Relaxed surfaces of TlTiWO5F (Ima2)

Miller indices refer to the conventional cell with roughly a = 7.4 Å, b = 10.3 Å, c = 7.5 Å. A slab's termination, or an adsorbate's site, needn't be the most stable one. Unless it was free, the lattice is the bulk crystal's, which may come from another functional.

A (011) slab (4 F, 20 O, 4 Ti, 4 Tl and 4 W atoms), relaxed in r2SCAN with the first 14 atoms held:
36
Lattice="7.2574 0 0 -3.6425 6.277 0 0 0 26.7026" pbc="T T F"
Tl 1.959 0.961 12.048
Ti 4.949 3.419 12.355
F -0.78 2.539 13.267
O 3.712 2.572 13.351
O -2.196 4.914 13.351
Tl 1.766 5.252 13.725
O 0.167 0.434 14.808
O 2.858 0.444 14.795
O 1.516 2.776 14.808
Ti -0.153 2.178 15.117
W 3.404 2.219 15.335
W -2.045 5.357 15.335
O 5.134 1.772 15.507
O -0.791 4.085 15.507
O 4.902 1.659 7.192
Tl 1.584 1.884 7.881
O -0.792 3.28 8.735
O 3.653 3.313 8.734
W 5.107 1.774 8.902
O -2.134 5.511 9.077
O 6.434 0.532 9.152
O 1.421 4.599 9.214
O 3.713 0.512 9.342
Ti 3.344 4.906 9.398
W -0.381 4.902 9.527
O 5.005 2.439 10.799
O -0.569 4.63 11.236
F 3.518 4.632 11.244
O 3.78 4.109 15.521
F 0.2 2.032 17.021
O 2.858 2.056 17.029
O -2.136 5.877 17.092
Tl 5.36 0.236 18.201
Ti 1.522 1.039 18.288
O 0.209 0.881 19.312
F 2.962 0.777 19.386

A (100) slab (6 F, 30 O, 6 Ti, 6 Tl and 6 W atoms), relaxed in r2SCAN with the first 20 atoms held:
54
Lattice="7.3933 0 0 0 10.1759 0 0 0 26.5581" pbc="T T F"
W 3.135 0 11.468
W 6.832 5.088 11.468
O 5.281 6.327 11.927
O 0.59 6.379 11.945
O 1.584 8.937 11.927
O 4.287 8.884 11.945
O 2.941 0.651 13.279
Tl 0.109 1.427 13.279
Tl 3.806 3.661 13.279
O 6.637 4.437 13.279
F 2.934 6.935 13.279
Ti 4.856 7.438 13.279
Ti 1.159 7.826 13.279
F 6.631 8.329 13.279
O 5.281 6.327 14.631
O 0.59 6.379 14.613
O 1.584 8.937 14.631
O 4.287 8.884 14.613
W 3.135 0 15.09
W 6.832 5.088 15.09
O 6.642 5.729 6.676
W 6.679 4.75 8.078
O 5.26 3.634 8.184
O 0.76 3.776 8.156
O 1.268 1.008 8.288
Tl 0.685 9.006 9.111
F 3.016 2.98 9.409
Ti 1.179 2.184 9.459
F 6.548 1.832 9.642
O 6.616 5.815 9.589
O 3.034 9.507 9.781
Ti 4.838 2.663 9.867
Tl 3.822 7.085 9.865
O 0.5 3.804 10.897
O 1.636 1.269 11.003
O 5.197 3.942 10.977
O 4.376 1.38 11.074
O 4.376 1.38 15.484
O 1.636 1.269 15.555
O 5.197 3.942 15.581
O 0.5 3.804 15.661
Ti 4.838 2.663 16.691
Tl 3.822 7.085 16.693
O 3.034 9.507 16.777
F 6.548 1.832 16.916
O 6.616 5.815 16.969
Ti 1.179 2.184 17.099
F 3.016 2.98 17.149
Tl 0.685 9.006 17.447
O 1.268 1.008 18.27
O 5.26 3.634 18.374
O 0.76 3.776 18.402
W 6.679 4.75 18.48
O 6.642 5.729 19.882

A (110) slab (4 F, 20 O, 4 Ti, 4 Tl and 4 W atoms), relaxed in r2SCAN with the first 14 atoms held:
36
Lattice="7.2574 0 0 3.4915 6.3623 0 0 0 26.5866" pbc="T T F"
O 7.548 2.013 11.113
O 6.217 4.366 11.097
Ti 7.607 5.85 11.345
W 5.66 2.698 11.458
Ti 1.961 2.508 11.57
O 5.353 0.713 11.802
O 3.931 3.012 11.818
F 2.587 0.645 11.862
O 1.64 2.811 13.315
O 6.207 2.795 13.31
O 7.549 5.154 13.271
Tl 7.105 0.037 13.76
W 7.468 3.768 14.408
Tl 3.656 2.29 15.056
O 4.312 2.1 7.219
O 2.176 0.426 7.796
Tl 6.168 3.808 7.895
W 3.473 1.335 8.558
Tl 7.138 0.097 9.421
O 7.657 6.217 9.522
O 2.547 2.46 9.6
O 5.33 2.23 9.672
F 8.935 4.439 11.118
O 9.095 4.445 15.436
O 7.726 2.016 15.457
O 6.336 4.341 15.612
O 6.444 0.145 17.115
Ti 7.791 1.623 17.183
W 9.427 4.753 17.229
F 1.836 0.178 17.354
O 1.772 2.831 17.606
O 3.911 4.25 17.566
F 6.395 2.732 17.928
O 7.839 5.078 18.007
Ti 5.806 4.69 18.098
O 5.572 4.917 19.662

A (211) slab (8 F, 40 O, 8 Ti, 8 Tl and 8 W atoms), relaxed in r2SCAN with the first 28 atoms held:
72
Lattice="7.2574 0 0 3.3681 12.1188 0 0 0 27.1462" pbc="T T F"
O 5.353 0.455 11.631
F 2.587 0.367 11.65
O 7.548 1.926 11.662
O 7.426 10.18 11.979
Tl 3.532 6.81 12.143
Ti 1.961 2.136 12.302
W 5.66 2.357 12.297
W 7.344 8.416 12.297
O 7.495 6.387 12.417
O 3.931 2.455 12.765
F 1.681 4.044 12.775
O 6.217 3.989 12.794
Tl 3.216 11.03 13.012
O 6.09 8.383 13.58
O 8.804 8.438 13.566
Ti 7.607 5.164 13.733
O 6.207 1.539 13.962
O 1.64 1.551 13.975
F 6.079 5.924 14.748
O 8.844 6.012 14.729
O 3.782 7.483 14.761
O 7.549 3.619 15.077
Tl 3.656 0.248 15.241
W 7.468 1.854 15.395
Ti 5.452 7.693 15.4
W 9.152 7.914 15.395
O 3.729 11.944 15.515
O 7.422 8.013 15.863
F 3.601 5.949 6.683
O 5.793 9.196 7.147
O 2.492 2.706 7.923
O 5.097 3.665 8.039
Ti 4.57 5.439 8.078
O 5.749 6.743 8.564
O 7.956 8.359 8.598
W 5.902 8.757 8.78
Tl 7.258 1.809 8.949
W 3.666 2.904 9.172
O 3.998 8.73 9.167
O 4.029 1 9.366
O 3.455 4.952 9.39
Ti 9.402 8.925 9.443
O 6.36 10.377 9.549
F 9.056 10.775 9.689
Tl 7.743 5.585 9.853
O 2.525 2.863 10.606
O 5.315 2.903 10.57
Ti 7.465 11.747 10.578
O 6.344 8.04 10.835
O 9.088 8.243 11.035
Tl 3.464 4.687 15.69
F 5.209 9.653 15.835
O 9.733 9.456 16.135
O 1.776 2.02 16.682
O 6.2 1.875 16.813
Ti 4.004 10.748 16.935
O 2.463 6.87 17.004
O 5.091 7.194 17.076
O 5.323 11.676 17.679
F 9.709 11.552 17.987
O 4.155 9.362 18.32
Tl 7.242 9.594 18.262
W 2.174 1.512 18.388
W 3.376 7.705 18.439
O 4.056 0.898 18.544
Ti 5.868 1.31 18.491
Tl 6.402 5.731 18.71
O 0.535 1.254 19.139
O 2.579 3.04 19.057
O 9.157 8.134 19.287
F 5.699 2.871 19.355
O 4.208 6.647 19.558
